Relaxed structures from a DFT study of the aqueous cleavage of the Si-N bond of Si(OH)3-NHSiF3 (a cluster model of silicon nitride) by water; 3 further explicit waters

They can include metastable forms and fragments. Learned potentials proposed many of the starting structures.

The reactants' complex (3 F, 12 H, 1 N, 7 O and 2 Si atoms, singlet), relaxed in B3LYP-D4 in a continuum of water:
25
pbc="F F F"
O -0.503 0.776 -0.265
Si 0.904 0.19 -0.88
O 0.746 -0.091 -2.47
O 2.159 1.214 -0.738
N 1.182 -1.276 0.016
Si 0.248 -1.956 1.218
F 0.92 -3.289 1.771
F 0.022 -1.014 2.486
F -1.228 -2.358 0.773
O 2.456 1.964 1.835
O -0.329 2.075 2.094
O -1.334 -1.694 -3.034
O -2.868 -0.318 -1.215
H -0.498 1.284 0.588
H 0.015 -0.704 -2.757
H 2.376 1.501 0.19
H 2.032 -1.795 -0.224
H 1.504 2.021 2.074
H 2.816 1.257 2.392
H -0.716 2.963 2.157
H -0.725 1.569 2.822
H -1.678 -1.606 -3.936
H -1.998 -1.244 -2.454
H -2.096 0.15 -0.822
H -3.406 0.379 -1.619

The products' complex (3 F, 12 H, 1 N, 7 O and 2 Si atoms, singlet), relaxed in B3LYP-D4 in a continuum of water:
25
pbc="F F F"
O -3.676 0.228 0.118
Si -2.098 -0.18 -0.04
O -1.992 -1.766 -0.404
O -1.58 0.803 -1.239
N 1.131 0.073 -1.895
Si 2.237 1.059 -1.118
F 3.73 0.515 -0.991
F 1.798 1.348 0.385
F 2.345 2.459 -1.862
O -0.453 2.538 1.972
O 0.609 -2.512 -0.581
O 0.971 -1.515 1.908
O -1.24 0.056 1.339
H -4.186 -0.169 0.84
H -1.082 -2.149 -0.498
H -0.654 0.652 -1.542
H 1.136 0.082 -2.917
H -1.071 3.238 1.706
H 0.884 -2.274 0.342
H 0.907 -3.421 -0.734
H 1.017 -0.893 -1.548
H 1.735 -0.923 1.988
H 0.33 2.675 1.413
H 0.198 -0.917 1.774
H -0.997 0.991 1.582

An intermediate (3 F, 12 H, 1 N, 7 O and 2 Si atoms, singlet), relaxed in B3LYP-D4 in a continuum of water:
25
pbc="F F F"
O 0.072 -1.202 -0.313
Si -0.32 0.227 -1.16
O -0.752 0.366 -2.786
O -2.018 -0.039 -0.755
N 1.492 0.352 -1.532
Si 2.609 -0.838 -1.29
F 2.318 -2.266 -1.961
F 2.976 -1.216 0.226
F 4.031 -0.415 -1.911
O -3.017 0.048 1.685
O -0.305 1.679 -0.24
O -0.861 1.254 2.247
O 0.75 -0.747 2.354
H -0.689 -1.769 -0.117
H 0.009 0.454 -3.378
H -2.626 0.447 -1.329
H 1.821 1.179 -2.03
H -2.698 -0.068 0.738
H -3.078 -0.845 2.058
H 0.565 2.107 -0.238
H -0.183 0.503 2.418
H -1.778 0.774 2.163
H -0.659 1.532 1.28
H 0.65 -0.983 1.4
H 1.689 -0.533 2.47
